Relaxed crystal structures

Ni2Pd5 (I4/mmm), relaxed in r2SCAN:
{"group": "I4/mmm", "cell": {"a": 2.728, "c": 25.859}, "sites": [["Ni", "4e", 0, 0, 0.2774], ["Pd", "2a", 0, 0, 0], ["Pd", "4e", 0, 0, 0.1554], ["Pd", "4e", 0, 0, 0.4228]]}

Tc3NiPd2 (P63/mmc), relaxed in r2SCAN:
{"group": "P6_3/mmc", "cell": {"a": 5.399, "c": 13.092}, "sites": [["Pd", "2c", "1/3", "2/3", 0.25], ["Pd", "6h", 0.8323, 0.6646, 0.25], ["Ni", "4f", "1/3", "2/3", 0.5776], ["Tc", "12k", 0.8327, 0.6654, 0.5761]]}

Tc3NiPd2 (P21/m), relaxed in r2SCAN:
{"group": "P2_1/m", "cell": {"a": 5.41, "b": 4.3, "c": 7.226, "beta": 100.89}, "sites": [["Tc", "2e", 0.2767, 0.25, 0.1004], ["Tc", "2e", 0.776, 0.25, 0.1041], ["Tc", "2e", 0.9467, 0.25, 0.7895], ["Ni", "2e", 0.4469, 0.25, 0.7857], ["Pd", "2e", 0.112, 0.25, 0.4415], ["Pd", "2e", 0.6061, 0.25, 0.4357]]}

Tc3Pd4 (P63/m), relaxed in r2SCAN:
{"group": "P6_3/m", "cell": {"a": 7.347, "c": 4.346}, "sites": [["Tc", "6h", 0.2243, 0.0482, 0.25], ["Pd", "6h", 0.5308, 0.9059, 0.25], ["Pd", "2d", "2/3", "1/3", 0.25]]}

Tc6Ni3Pd5 (P-6), relaxed in r2SCAN:
{"group": "P-6", "cell": {"a": 7.195, "c": 4.256}, "sites": [["Tc", "3j", 0.2299, 0.048, 0], ["Tc", "3k", 0.7675, 0.9506, 0.5], ["Ni", "3j", 0.5267, 0.8947, 0], ["Pd", "3k", 0.4771, 0.0867, 0.5], ["Pd", "1e", "2/3", "1/3", 0], ["Pd", "1d", "1/3", "2/3", 0.5]]}

Tc3NiPd2 (Pmmn), relaxed in r2SCAN:
{"group": "Pmmn", "origin": 2, "cell": {"a": 5.384, "b": 4.324, "c": 14.168}, "sites": [["Tc", "2a", 0.25, 0.25, 0.0558], ["Ni", "2b", 0.75, 0.25, 0.0536], ["Tc", "4f", -0.0015, 0.25, 0.2136], ["Pd", "2a", 0.25, 0.25, 0.3805], ["Pd", "2b", 0.75, 0.25, 0.378], ["Pd", "4f", 0.0015, 0.25, 0.5585], ["Tc", "4f", 0.9978, 0.25, 0.8909], ["Tc", "2b", 0.75, 0.25, 0.7312], ["Ni", "2a", 0.25, 0.25, 0.731]]}

Tc23Ni6Pd15 (Pm), relaxed in r2SCAN:
{"group": "Pm", "cell": {"a": 5.389, "b": 4.34, "c": 26.089, "beta": 92.89}, "sites": [["Tc", "1a", 0.0074, 0, 0.0294], ["Pd", "1a", 0.507, 0, 0.0276], ["Tc", "1b", 0.256, 0.5, 0.0601], ["Tc", "1b", 0.7738, 0.5, 0.0602], ["Tc", "1a", 0.2724, 0, 0.1177], ["Tc", "1a", 0.7854, 0, 0.1177], ["Tc", "1b", 0.0361, 0.5, 0.1471], ["Ni", "1b", 0.5358, 0.5, 0.1464], ["Tc", "1a", 0.5507, 0, 0.2065], ["Ni", "1a", 0.0505, 0, 0.2059], ["Tc", "1b", 0.3105, 0.5, 0.2351], ["Tc", "1b", 0.8049, 0.5, 0.235], ["Tc", "1a", 0.3236, 0, 0.2935], ["Tc", "1a", 0.8196, 0, 0.2935], ["Tc", "1b", 0.579, 0.5, 0.3226], ["Ni", "1b", 0.0789, 0.5, 0.3225], ["Tc", "1a", 0.0931, 0, 0.3818], ["Ni", "1a", 0.5932, 0, 0.3816], ["Tc", "1b", 0.3505, 0.5, 0.4102], ["Tc", "1b", 0.85, 0.5, 0.4102], ["Tc", "1a", 0.3637, 0, 0.4691], ["Tc", "1a", 0.8652, 0, 0.4692], ["Tc", "1b", 0.1217, 0.5, 0.4982], ["Ni", "1b", 0.6218, 0.5, 0.499], ["Tc", "1a", 0.6361, 0, 0.5576], ["Ni", "1a", 0.1359, 0, 0.5566], ["Tc", "1b", 0.3864, 0.5, 0.586], ["Tc", "1b", 0.8997, 0.5, 0.5859], ["Tc", "1a", 0.4018, 0, 0.6427], ["Tc", "1a", 0.9124, 0, 0.6428], ["Pd", "1b", 0.1655, 0.5, 0.6781], ["Pd", "1b", 0.6651, 0.5, 0.677], ["Pd", "1a", 0.1821, 0, 0.7373], ["Pd", "1a", 0.6821, 0, 0.7359], ["Pd", "1b", 0.4412, 0.5, 0.7744], ["Pd", "1b", 0.9397, 0.5, 0.7745], ["Pd", "1a", 0.4589, 0, 0.8344], ["Pd", "1a", 0.958, 0, 0.8344], ["Pd", "1b", 0.2162, 0.5, 0.8713], ["Pd", "1b", 0.7164, 0.5, 0.8715], ["Pd", "1a", 0.2323, 0, 0.9323], ["Pd", "1a", 0.7344, 0, 0.9323], ["Pd", "1b", 0.4917, 0.5, 0.9673], ["Pd", "1b", 0.9919, 0.5, 0.9684]]}

Tc33Ni9Pd22 (P-6m2), relaxed in r2SCAN:
{"group": "P-6m2", "cell": {"a": 5.395, "c": 35.125}, "sites": [["Ni", "1c", "1/3", "2/3", 0], ["Tc", "3j", 0.8338, 0.1662, 0], ["Ni", "2i", "2/3", "1/3", 0.0607], ["Tc", "6n", 0.1654, 0.8346, 0.0605], ["Ni", "2h", "1/3", "2/3", 0.121], ["Tc", "6n", 0.8338, 0.1662, 0.1217], ["Ni", "2i", "2/3", "1/3", 0.1825], ["Tc", "6n", 0.1658, 0.8342, 0.1815], ["Ni", "2h", "1/3", "2/3", 0.2434], ["Tc", "6n", 0.8368, 0.1632, 0.2431], ["Pd", "2i", "2/3", "1/3", 0.3038], ["Tc", "6n", 0.1652, 0.8348, 0.3029], ["Pd", "2h", "1/3", "2/3", 0.3662], ["Pd", "6n", 0.8347, 0.1653, 0.3677], ["Pd", "2g", 0, 0, 0.4339], ["Pd", "6n", 0.4998, 0.5002, 0.4336], ["Pd", "1f", "2/3", "1/3", 0.5], ["Pd", "3k", 0.1666, 0.8334, 0.5]]}
